Relaxed structures from a DFT study of Os on Ru's site at the top of the slip by 1/3[-12-10] on (10-10) in Ru (P63/mmc)

They can include metastable forms and reference structures, such as a clean host or a free molecule. Learned potentials proposed many of the starting structures, and made any amorphous part.

A guest at one site (OsRu143), relaxed in r2SCAN with the slip held:
144
Lattice="5.4086 -8.5252 0 5.4086 8.5252 0 0.2704 0 21.2724" pbc="T T T"
Ru 5.409 -5.328 0.715
Ru 2.704 -1.066 0.715
Ru 5.409 -1.066 0.715
Ru 8.113 -1.065 0.715
Ru 2.704 3.197 0.715
Ru 5.409 3.197 0.715
Ru 8.113 3.197 0.715
Ru 5.409 7.459 0.715
Ru 4.056 -3.197 1.496
Ru 6.761 -3.197 1.496
Ru 1.352 1.066 1.496
Ru 4.056 1.066 1.496
Ru 6.76 1.066 1.497
Ru 9.465 1.066 1.497
Ru 4.056 5.328 1.496
Ru 6.761 5.328 1.496
Ru 4.056 -5.328 3.05
Ru 6.761 -5.328 3.049
Ru 1.352 -1.066 3.049
Ru 4.056 -1.065 3.049
Ru 6.761 -1.066 3.05
Ru 9.465 -1.066 3.05
Ru 4.056 3.197 3.049
Ru 6.761 3.197 3.05
Ru 5.408 -7.46 3.83
Ru 2.704 -3.198 3.832
Ru 5.409 -3.197 3.832
Ru 8.113 -3.196 3.832
Ru 2.704 1.066 3.833
Ru 5.41 1.066 3.829
Ru 8.113 1.066 3.832
Ru 5.409 5.328 3.832
Ru 5.409 -5.329 5.405
Ru 2.705 -1.069 5.403
Ru 5.408 -1.065 5.405
Ru 8.113 -1.065 5.407
Ru 2.705 3.2 5.403
Ru 5.408 3.196 5.405
Ru 8.113 3.196 5.407
Ru 5.409 7.46 5.405
Ru 4.057 -3.199 6.2
Ru 6.761 -3.196 6.199
Ru 1.355 1.066 6.198
Ru 4.053 1.066 6.201
Ru 6.76 1.066 6.201
Ru 9.465 1.066 6.201
Ru 4.057 5.33 6.2
Ru 6.761 5.327 6.199
Ru 4.058 -5.329 7.676
Ru 6.761 -5.33 7.673
Ru 1.353 -1.064 7.673
Ru 4.057 -1.066 7.673
Ru 6.759 -1.065 7.676
Ru 9.466 -1.065 7.676
Ru 4.057 3.197 7.673
Ru 6.759 3.196 7.676
Ru 5.411 -7.46 8.567
Ru 2.704 -3.197 8.564
Ru 5.41 -3.198 8.564
Ru 8.112 -3.196 8.564
Os 2.704 1.066 8.564
Ru 5.405 1.066 8.566
Ru 8.113 1.066 8.566
Ru 5.41 5.329 8.564
Ru 4.326 -5.328 10.232
Ru 7.032 -5.331 10.232
Ru 1.623 -1.063 10.232
Ru 4.327 -1.064 10.232
Ru 7.031 -1.067 10.232
Ru 9.735 -1.066 10.232
Ru 4.327 3.195 10.232
Ru 7.031 3.198 10.232
Ru 5.677 -7.46 11.127
Ru 2.975 -3.196 11.121
Ru 5.678 -3.196 11.121
Ru 8.383 -3.198 11.121
Ru 2.975 1.066 11.124
Ru 5.682 1.066 11.124
Ru 8.383 1.066 11.122
Ru 5.678 5.327 11.121
Ru 5.679 -5.328 12.595
Ru 2.975 -1.065 12.595
Ru 5.679 -1.066 12.596
Ru 8.383 -1.066 12.595
Ru 2.975 3.196 12.595
Ru 5.679 3.197 12.596
Ru 8.383 3.197 12.595
Ru 5.679 7.459 12.595
Ru 4.327 -3.197 13.391
Ru 7.031 -3.196 13.39
Ru 1.621 1.066 13.393
Ru 4.329 1.066 13.393
Ru 7.032 1.066 13.391
Ru 9.735 1.066 13.39
Ru 4.327 5.328 13.391
Ru 7.031 5.328 13.39
Ru 4.327 -5.328 14.964
Ru 7.031 -5.328 14.964
Ru 1.623 -1.066 14.964
Ru 4.327 -1.066 14.964
Ru 7.031 -1.066 14.964
Ru 9.735 -1.066 14.964
Ru 4.327 3.197 14.964
Ru 7.031 3.197 14.964
Ru 5.679 -7.46 15.746
Ru 2.975 -3.197 15.746
Ru 5.679 -3.197 15.746
Ru 8.383 -3.197 15.746
Ru 2.975 1.066 15.746
Ru 5.679 1.066 15.746
Ru 8.383 1.066 15.746
Ru 5.679 5.328 15.746
Ru 5.679 -5.328 17.3
Ru 2.975 -1.066 17.299
Ru 5.679 -1.066 17.3
Ru 8.383 -1.066 17.299
Ru 2.975 3.197 17.299
Ru 5.679 3.197 17.3
Ru 8.383 3.197 17.299
Ru 5.679 7.46 17.3
Ru 4.327 -3.197 18.081
Ru 7.031 -3.197 18.081
Ru 1.623 1.066 18.081
Ru 4.327 1.066 18.081
Ru 7.031 1.066 18.081
Ru 9.735 1.066 18.081
Ru 4.327 5.328 18.081
Ru 7.031 5.328 18.081
Ru 4.327 -5.328 19.647
Ru 7.031 -5.328 19.647
Ru 1.623 -1.066 19.647
Ru 4.327 -1.066 19.647
Ru 7.031 -1.066 19.647
Ru 9.735 -1.066 19.647
Ru 4.327 3.197 19.647
Ru 7.031 3.197 19.647
Ru 5.679 -7.46 20.421
Ru 2.975 -3.197 20.421
Ru 5.679 -3.197 20.421
Ru 8.383 -3.197 20.421
Ru 2.975 1.066 20.421
Ru 5.679 1.066 20.421
Ru 8.383 1.066 20.421
Ru 5.679 5.328 20.421

A guest at one site (OsRu143), relaxed in r2SCAN with the slip held:
144
Lattice="5.4086 -8.5252 0 5.4086 8.5252 0 0.2704 0 21.2724" pbc="T T T"
Ru 5.409 -5.328 0.714
Ru 2.704 -1.066 0.715
Ru 5.408 -1.066 0.715
Ru 8.113 -1.066 0.715
Ru 2.704 3.197 0.714
Ru 5.408 3.197 0.715
Ru 8.113 3.197 0.715
Ru 5.408 7.46 0.715
Ru 4.056 -3.197 1.495
Ru 6.761 -3.197 1.497
Ru 1.352 1.066 1.497
Ru 4.056 1.065 1.495
Ru 6.761 1.065 1.496
Ru 9.465 1.065 1.495
Ru 4.056 5.329 1.495
Ru 6.761 5.329 1.496
Ru 4.055 -5.328 3.047
Ru 4.056 -1.066 3.049
Ru 9.465 -1.066 3.049
Ru 4.058 3.197 3.046
Ru 6.761 3.197 3.05
Ru 6.761 -5.328 3.051
Ru 1.352 -1.066 3.051
Ru 6.761 -1.065 3.051
Ru 5.408 -7.46 3.832
Ru 2.704 -3.198 3.832
Ru 5.408 -3.197 3.832
Ru 8.113 -3.197 3.832
Ru 2.705 1.065 3.832
Ru 5.408 1.066 3.831
Ru 8.113 1.066 3.832
Ru 5.408 5.328 3.831
Ru 5.406 -5.328 5.404
Ru 2.705 -1.068 5.405
Ru 5.408 -1.063 5.405
Ru 8.113 -1.064 5.405
Ru 2.707 3.197 5.405
Ru 5.408 3.197 5.405
Ru 8.114 3.197 5.405
Ru 5.408 7.457 5.405
Ru 4.054 -3.195 6.2
Ru 6.761 -3.198 6.198
Ru 1.352 1.067 6.198
Ru 4.059 1.064 6.2
Ru 6.761 1.066 6.202
Ru 9.463 1.064 6.2
Ru 4.059 5.33 6.2
Ru 6.761 5.328 6.202
Ru 4.056 -5.328 7.674
Os 6.76 -5.328 7.676
Ru 1.352 -1.065 7.676
Ru 4.056 -1.065 7.674
Ru 6.76 -1.066 7.676
Ru 9.465 -1.066 7.674
Ru 4.058 3.197 7.673
Ru 6.761 3.197 7.675
Ru 5.409 -7.454 8.565
Ru 2.705 -3.197 8.565
Ru 5.409 -3.203 8.565
Ru 8.113 -3.204 8.565
Ru 2.704 1.073 8.565
Ru 5.408 1.067 8.565
Ru 8.113 1.066 8.565
Ru 5.408 5.327 8.565
Ru 4.323 -5.328 10.236
Ru 7.031 -5.328 10.228
Ru 1.623 -1.063 10.232
Ru 4.326 -1.064 10.233
Ru 7.031 -1.068 10.232
Ru 9.735 -1.067 10.233
Ru 4.331 3.197 10.234
Ru 7.032 3.197 10.233
Ru 5.678 -7.461 11.123
Ru 2.974 -3.196 11.121
Ru 5.678 -3.195 11.123
Ru 8.384 -3.197 11.123
Ru 2.976 1.066 11.123
Ru 5.68 1.065 11.121
Ru 8.383 1.065 11.121
Ru 5.68 5.329 11.121
Ru 5.678 -5.328 12.597
Ru 2.974 -1.065 12.595
Ru 5.679 -1.065 12.595
Ru 8.383 -1.066 12.595
Ru 2.976 3.197 12.599
Ru 5.679 3.197 12.595
Ru 8.383 3.197 12.595
Ru 5.679 7.459 12.595
Ru 4.327 -3.197 13.391
Ru 7.031 -3.198 13.391
Ru 1.622 1.066 13.391
Ru 4.327 1.065 13.391
Ru 7.031 1.066 13.391
Ru 9.735 1.066 13.391
Ru 4.327 5.329 13.391
Ru 7.031 5.328 13.391
Ru 4.327 -5.328 14.964
Ru 7.031 -5.328 14.965
Ru 1.623 -1.065 14.964
Ru 4.327 -1.066 14.964
Ru 7.031 -1.066 14.964
Ru 9.735 -1.066 14.964
Ru 4.327 3.197 14.963
Ru 7.031 3.197 14.964
Ru 5.679 -7.46 15.746
Ru 2.975 -3.197 15.746
Ru 5.679 -3.197 15.746
Ru 8.383 -3.197 15.746
Ru 2.975 1.065 15.746
Ru 5.679 1.066 15.746
Ru 8.383 1.066 15.746
Ru 5.679 5.328 15.746
Ru 5.679 -5.328 17.3
Ru 2.975 -1.066 17.299
Ru 5.679 -1.066 17.3
Ru 8.383 -1.066 17.299
Ru 2.975 3.197 17.299
Ru 5.679 3.197 17.3
Ru 8.383 3.197 17.3
Ru 5.679 7.459 17.3
Ru 4.327 -3.197 18.081
Ru 7.031 -3.197 18.081
Ru 1.623 1.066 18.081
Ru 4.327 1.066 18.081
Ru 7.031 1.066 18.081
Ru 9.735 1.066 18.081
Ru 4.327 5.328 18.081
Ru 7.031 5.328 18.081
Ru 4.327 -5.328 19.647
Ru 7.031 -5.328 19.647
Ru 1.623 -1.066 19.646
Ru 4.327 -1.066 19.647
Ru 7.031 -1.066 19.646
Ru 9.735 -1.066 19.647
Ru 4.327 3.197 19.647
Ru 7.031 3.197 19.646
Ru 5.679 -7.459 20.421
Ru 2.975 -3.197 20.421
Ru 5.679 -3.197 20.421
Ru 8.383 -3.197 20.421
Ru 2.974 1.066 20.421
Ru 5.679 1.066 20.421
Ru 8.383 1.066 20.421
Ru 5.679 5.328 20.421

A guest at one site (OsRu143), relaxed in r2SCAN with the slip held:
144
Lattice="5.4086 -8.5252 0 5.4086 8.5252 0 0.2704 0 21.2724" pbc="T T T"
Ru 5.408 -5.328 0.714
Ru 2.704 -1.066 0.714
Ru 5.409 -1.066 0.714
Ru 8.113 -1.066 0.714
Ru 2.704 3.197 0.714
Ru 5.409 3.197 0.714
Ru 8.113 3.197 0.714
Ru 5.408 7.46 0.714
Ru 4.056 -3.197 1.496
Ru 6.761 -3.196 1.496
Ru 1.352 1.066 1.497
Ru 4.057 1.066 1.494
Ru 6.761 1.066 1.496
Ru 9.464 1.066 1.494
Ru 4.056 5.328 1.496
Ru 6.761 5.327 1.496
Ru 4.057 -5.329 3.05
Ru 6.761 -5.325 3.048
Ru 1.352 -1.068 3.048
Ru 9.466 -1.065 3.05
Ru 4.056 -1.065 3.05
Ru 6.761 -1.064 3.051
Ru 4.056 3.196 3.05
Ru 6.761 3.196 3.051
Ru 5.412 -7.46 3.832
Ru 2.704 -3.198 3.831
Ru 5.409 -3.196 3.831
Ru 8.112 -3.196 3.831
Ru 2.701 1.066 3.832
Ru 5.408 1.066 3.832
Ru 8.113 1.066 3.831
Ru 5.409 5.327 3.831
Ru 5.407 -5.33 5.405
Ru 2.706 -1.064 5.405
Ru 5.408 -1.065 5.405
Ru 8.113 -1.066 5.405
Ru 2.706 3.195 5.405
Ru 5.408 3.197 5.405
Ru 8.113 3.197 5.405
Ru 5.407 7.461 5.405
Ru 4.057 -3.197 6.203
Ru 6.761 -3.197 6.201
Os 1.352 1.066 6.208
Ru 4.056 1.066 6.204
Ru 6.761 1.066 6.201
Ru 9.465 1.066 6.203
Ru 4.057 5.328 6.203
Ru 6.761 5.329 6.201
Ru 4.055 -5.325 7.676
Ru 6.76 -5.325 7.679
Ru 1.352 -1.069 7.679
Ru 4.058 -1.069 7.677
Ru 6.761 -1.065 7.673
Ru 9.463 -1.069 7.676
Ru 4.058 3.2 7.677
Ru 6.761 3.196 7.673
Ru 5.399 -7.46 8.562
Ru 2.707 -3.201 8.565
Ru 5.407 -3.192 8.566
Ru 8.115 -3.192 8.565
Ru 2.712 1.066 8.564
Ru 5.409 1.066 8.564
Ru 8.113 1.066 8.563
Ru 5.407 5.323 8.566
Ru 4.328 -5.329 10.232
Ru 7.031 -5.331 10.232
Ru 1.623 -1.063 10.232
Ru 4.326 -1.064 10.233
Ru 7.031 -1.064 10.232
Ru 9.736 -1.065 10.232
Ru 4.326 3.195 10.233
Ru 7.031 3.196 10.232
Ru 5.681 -7.46 11.122
Ru 2.974 -3.196 11.121
Ru 5.679 -3.197 11.121
Ru 8.383 -3.198 11.121
Ru 2.974 1.066 11.125
Ru 5.678 1.066 11.121
Ru 8.384 1.066 11.121
Ru 5.679 5.329 11.121
Ru 5.679 -5.328 12.595
Ru 2.975 -1.066 12.596
Ru 5.679 -1.066 12.595
Ru 8.383 -1.066 12.594
Ru 2.975 3.198 12.596
Ru 5.679 3.197 12.595
Ru 8.383 3.197 12.594
Ru 5.679 7.459 12.595
Ru 4.327 -3.197 13.39
Ru 7.031 -3.197 13.39
Ru 1.623 1.066 13.392
Ru 4.327 1.066 13.391
Ru 7.031 1.066 13.39
Ru 9.735 1.066 13.39
Ru 4.327 5.328 13.39
Ru 7.031 5.328 13.39
Ru 4.327 -5.328 14.963
Ru 7.031 -5.328 14.964
Ru 1.622 -1.066 14.964
Ru 4.327 -1.066 14.963
Ru 7.031 -1.066 14.963
Ru 9.735 -1.066 14.963
Ru 4.327 3.197 14.963
Ru 7.031 3.197 14.963
Ru 5.679 -7.46 15.746
Ru 2.975 -3.197 15.745
Ru 5.679 -3.197 15.745
Ru 8.383 -3.197 15.745
Ru 2.975 1.066 15.745
Ru 5.679 1.066 15.746
Ru 8.383 1.066 15.745
Ru 5.679 5.328 15.745
Ru 5.679 -5.328 17.299
Ru 2.975 -1.066 17.299
Ru 5.679 -1.066 17.299
Ru 8.383 -1.066 17.299
Ru 2.975 3.197 17.299
Ru 5.679 3.197 17.299
Ru 8.383 3.197 17.299
Ru 5.679 7.459 17.299
Ru 4.327 -3.197 18.08
Ru 7.031 -3.197 18.08
Ru 1.623 1.066 18.08
Ru 4.327 1.066 18.081
Ru 7.031 1.066 18.08
Ru 9.735 1.066 18.081
Ru 4.327 5.328 18.08
Ru 7.031 5.328 18.08
Ru 4.327 -5.328 19.647
Ru 7.031 -5.328 19.647
Ru 1.623 -1.066 19.647
Ru 4.327 -1.066 19.647
Ru 7.031 -1.065 19.647
Ru 9.735 -1.066 19.647
Ru 4.327 3.197 19.647
Ru 7.031 3.197 19.647
Ru 5.679 -7.46 20.421
Ru 2.975 -3.197 20.421
Ru 5.679 -3.197 20.421
Ru 8.383 -3.197 20.421
Ru 2.975 1.066 20.421
Ru 5.678 1.066 20.422
Ru 8.384 1.066 20.422
Ru 5.679 5.328 20.421

A guest at one site (OsRu143), relaxed in r2SCAN with the slip held:
144
Lattice="5.4086 -8.5252 0 5.4086 8.5252 0 0.2704 0 21.2724" pbc="T T T"
Ru 5.408 -5.328 0.712
Ru 2.704 -1.065 0.716
Ru 5.409 -1.066 0.714
Ru 8.113 -1.066 0.716
Os 2.704 3.197 0.715
Ru 5.409 3.197 0.712
Ru 8.113 3.197 0.716
Ru 5.409 7.46 0.714
Ru 4.057 -3.197 1.497
Ru 6.759 -3.198 1.498
Ru 1.35 1.067 1.498
Ru 4.058 1.067 1.498
Ru 6.76 1.066 1.496
Ru 9.465 1.066 1.497
Ru 4.058 5.327 1.498
Ru 6.76 5.328 1.496
Ru 4.057 -5.328 3.051
Ru 6.763 -5.328 3.053
Ru 1.353 -1.067 3.052
Ru 4.056 -1.067 3.052
Ru 6.761 -1.065 3.052
Ru 9.465 -1.065 3.052
Ru 4.054 3.197 3.053
Ru 6.76 3.197 3.051
Ru 5.409 -7.459 3.834
Ru 2.704 -3.198 3.832
Ru 5.409 -3.197 3.834
Ru 8.113 -3.194 3.836
Ru 2.704 1.063 3.836
Ru 5.408 1.066 3.834
Ru 8.113 1.067 3.832
Ru 5.408 5.328 3.834
Ru 5.407 -5.328 5.409
Ru 2.704 -1.066 5.406
Ru 5.409 -1.066 5.407
Ru 8.113 -1.065 5.406
Ru 2.704 3.197 5.406
Ru 5.41 3.197 5.409
Ru 8.113 3.197 5.407
Ru 5.409 7.46 5.407
Ru 4.056 -3.197 6.202
Ru 6.76 -3.197 6.202
Ru 1.352 1.066 6.202
Ru 4.057 1.066 6.202
Ru 6.761 1.066 6.202
Ru 9.465 1.065 6.202
Ru 4.057 5.328 6.202
Ru 6.761 5.328 6.202
Ru 4.056 -5.328 7.675
Ru 6.761 -5.328 7.676
Ru 1.352 -1.066 7.675
Ru 4.056 -1.066 7.675
Ru 6.761 -1.066 7.675
Ru 9.465 -1.066 7.675
Ru 4.056 3.197 7.676
Ru 6.761 3.197 7.675
Ru 5.409 -7.46 8.565
Ru 2.704 -3.197 8.565
Ru 5.409 -3.197 8.565
Ru 8.113 -3.197 8.565
Ru 2.704 1.065 8.565
Ru 5.409 1.065 8.565
Ru 8.113 1.066 8.565
Ru 5.409 5.328 8.565
Ru 4.327 -5.328 10.232
Ru 7.031 -5.328 10.232
Ru 1.622 -1.066 10.232
Ru 4.327 -1.066 10.232
Ru 7.031 -1.066 10.232
Ru 9.735 -1.066 10.232
Ru 4.327 3.197 10.232
Ru 7.031 3.197 10.232
Ru 5.679 -7.46 11.121
Ru 2.975 -3.197 11.121
Ru 5.679 -3.197 11.121
Ru 8.383 -3.197 11.121
Ru 2.975 1.066 11.121
Ru 5.679 1.066 11.121
Ru 8.383 1.066 11.121
Ru 5.679 5.328 11.121
Ru 5.679 -5.328 12.594
Ru 2.975 -1.066 12.594
Ru 5.679 -1.066 12.595
Ru 8.383 -1.066 12.594
Ru 2.975 3.197 12.594
Ru 5.679 3.197 12.595
Ru 8.383 3.197 12.593
Ru 5.679 7.46 12.595
Ru 4.327 -3.197 13.39
Ru 7.031 -3.197 13.39
Ru 1.623 1.066 13.39
Ru 4.327 1.066 13.39
Ru 7.031 1.066 13.39
Ru 9.735 1.066 13.39
Ru 4.327 5.328 13.39
Ru 7.031 5.328 13.39
Ru 4.327 -5.328 14.963
Ru 7.031 -5.328 14.963
Ru 1.623 -1.066 14.963
Ru 4.327 -1.066 14.963
Ru 7.031 -1.066 14.963
Ru 9.735 -1.066 14.963
Ru 4.327 3.197 14.963
Ru 7.031 3.197 14.963
Ru 5.679 -7.46 15.744
Ru 2.975 -3.197 15.745
Ru 5.679 -3.197 15.744
Ru 8.383 -3.197 15.746
Ru 2.975 1.066 15.746
Ru 5.679 1.065 15.744
Ru 8.383 1.065 15.745
Ru 5.679 5.328 15.744
Ru 5.678 -5.328 17.297
Ru 2.975 -1.066 17.299
Ru 5.679 -1.066 17.298
Ru 8.383 -1.065 17.299
Ru 2.975 3.197 17.299
Ru 5.68 3.197 17.296
Ru 8.383 3.197 17.298
Ru 5.679 7.459 17.298
Ru 4.327 -3.197 18.079
Ru 7.031 -3.197 18.08
Ru 1.622 1.066 18.08
Ru 4.327 1.066 18.08
Ru 7.031 1.066 18.079
Ru 9.735 1.066 18.079
Ru 4.327 5.328 18.08
Ru 7.031 5.328 18.079
Ru 4.328 -5.328 19.646
Ru 7.029 -5.328 19.647
Ru 1.622 -1.067 19.646
Ru 4.327 -1.066 19.646
Ru 7.031 -1.065 19.646
Ru 9.736 -1.065 19.646
Ru 4.329 3.197 19.647
Ru 7.03 3.197 19.646
Ru 5.677 -7.462 20.42
Ru 2.975 -3.198 20.422
Ru 5.677 -3.195 20.42
Ru 8.383 -3.198 20.419
Ru 2.975 1.067 20.419
Ru 5.681 1.064 20.42
Ru 8.383 1.066 20.422
Ru 5.681 5.33 20.42

A guest at one site (OsRu143), relaxed in r2SCAN with the slip held:
144
Lattice="5.4086 -8.5252 0 5.4086 8.5252 0 0.2704 0 21.2724" pbc="T T T"
Ru 5.411 -5.328 0.717
Ru 2.704 -1.067 0.717
Ru 5.409 -1.065 0.717
Ru 8.112 -1.065 0.717
Ru 2.702 3.197 0.717
Ru 5.408 3.197 0.716
Ru 8.113 3.197 0.716
Ru 5.409 7.458 0.717
Ru 4.057 -3.197 1.497
Ru 6.761 -3.194 1.5
Ru 1.352 1.063 1.5
Ru 4.056 1.066 1.497
Ru 6.761 1.067 1.496
Ru 9.465 1.066 1.497
Ru 4.056 5.328 1.497
Ru 6.761 5.327 1.496
Ru 4.055 -5.328 3.053
Ru 6.761 -5.328 3.051
Ru 1.352 -1.067 3.051
Ru 4.056 -1.066 3.051
Ru 6.761 -1.065 3.051
Ru 9.465 -1.066 3.051
Ru 4.058 3.197 3.053
Ru 6.761 3.197 3.051
Ru 5.408 -7.459 3.834
Ru 2.704 -3.197 3.834
Ru 5.408 -3.197 3.834
Ru 8.113 -3.197 3.834
Ru 2.704 1.066 3.834
Ru 5.409 1.066 3.834
Ru 8.112 1.066 3.834
Ru 5.409 5.328 3.834
Ru 5.409 -5.328 5.407
Ru 2.704 -1.066 5.406
Ru 5.408 -1.066 5.406
Ru 8.113 -1.066 5.406
Ru 2.704 3.197 5.407
Ru 5.408 3.197 5.406
Ru 8.113 3.197 5.406
Ru 5.408 7.46 5.406
Ru 4.056 -3.197 6.202
Ru 6.761 -3.197 6.202
Ru 1.352 1.066 6.202
Ru 4.056 1.065 6.202
Ru 6.761 1.066 6.202
Ru 9.465 1.065 6.202
Ru 4.056 5.328 6.202
Ru 6.761 5.328 6.202
Ru 4.056 -5.328 7.676
Ru 6.761 -5.328 7.675
Ru 1.352 -1.066 7.675
Ru 4.056 -1.066 7.675
Ru 6.761 -1.066 7.675
Ru 9.465 -1.066 7.675
Ru 4.057 3.197 7.675
Ru 6.761 3.197 7.676
Ru 5.409 -7.459 8.565
Ru 2.704 -3.197 8.564
Ru 5.409 -3.197 8.565
Ru 8.113 -3.197 8.565
Ru 2.704 1.066 8.565
Ru 5.409 1.066 8.564
Ru 8.113 1.066 8.564
Ru 5.409 5.328 8.564
Ru 4.327 -5.328 10.231
Ru 7.031 -5.328 10.231
Ru 1.622 -1.066 10.231
Ru 4.327 -1.066 10.231
Ru 7.031 -1.066 10.231
Ru 9.735 -1.066 10.231
Ru 4.327 3.197 10.231
Ru 7.031 3.197 10.231
Ru 5.679 -7.46 11.121
Ru 2.975 -3.197 11.121
Ru 5.679 -3.197 11.121
Ru 8.383 -3.197 11.121
Ru 2.974 1.066 11.121
Ru 5.679 1.066 11.121
Ru 8.383 1.066 11.121
Ru 5.679 5.328 11.121
Ru 5.679 -5.328 12.594
Ru 2.975 -1.066 12.594
Ru 5.679 -1.066 12.594
Ru 8.383 -1.066 12.594
Ru 2.975 3.197 12.594
Ru 5.678 3.197 12.594
Ru 8.384 3.197 12.595
Ru 5.679 7.46 12.594
Ru 4.327 -3.197 13.389
Ru 7.031 -3.197 13.39
Ru 1.623 1.066 13.39
Ru 4.327 1.065 13.389
Ru 7.031 1.065 13.389
Ru 9.735 1.065 13.389
Ru 4.327 5.328 13.389
Ru 7.031 5.328 13.389
Ru 4.326 -5.328 14.96
Ru 7.031 -5.328 14.963
Ru 1.623 -1.066 14.963
Ru 4.327 -1.066 14.962
Ru 7.031 -1.065 14.963
Ru 9.735 -1.066 14.962
Ru 4.328 3.197 14.96
Ru 7.031 3.197 14.963
Ru 5.679 -7.459 15.745
Ru 2.975 -3.198 15.744
Ru 5.679 -3.197 15.745
Ru 8.384 -3.197 15.745
Ru 2.975 1.066 15.745
Ru 5.679 1.066 15.744
Ru 8.383 1.066 15.744
Ru 5.679 5.328 15.744
Ru 5.677 -5.328 17.3
Ru 2.975 -1.066 17.299
Ru 5.678 -1.065 17.299
Ru 8.384 -1.065 17.299
Ru 2.977 3.197 17.3
Ru 5.678 3.197 17.299
Ru 8.384 3.197 17.299
Ru 5.678 7.459 17.299
Ru 4.325 -3.195 18.079
Ru 7.031 -3.198 18.078
Ru 1.623 1.067 18.078
Ru 4.329 1.064 18.079
Ru 7.031 1.066 18.08
Ru 9.733 1.064 18.079
Ru 4.329 5.33 18.079
Ru 7.031 5.328 18.08
Ru 4.326 -5.328 19.644
Os 7.031 -5.328 19.646
Ru 1.623 -1.065 19.647
Ru 4.327 -1.066 19.645
Ru 7.031 -1.066 19.647
Ru 9.735 -1.066 19.645
Ru 4.328 3.197 19.644
Ru 7.031 3.197 19.647
Ru 5.677 -7.458 20.423
Ru 2.975 -3.197 20.422
Ru 5.677 -3.198 20.423
Ru 8.385 -3.198 20.423
Ru 2.976 1.067 20.423
Ru 5.679 1.066 20.421
Ru 8.384 1.066 20.422
Ru 5.679 5.328 20.421
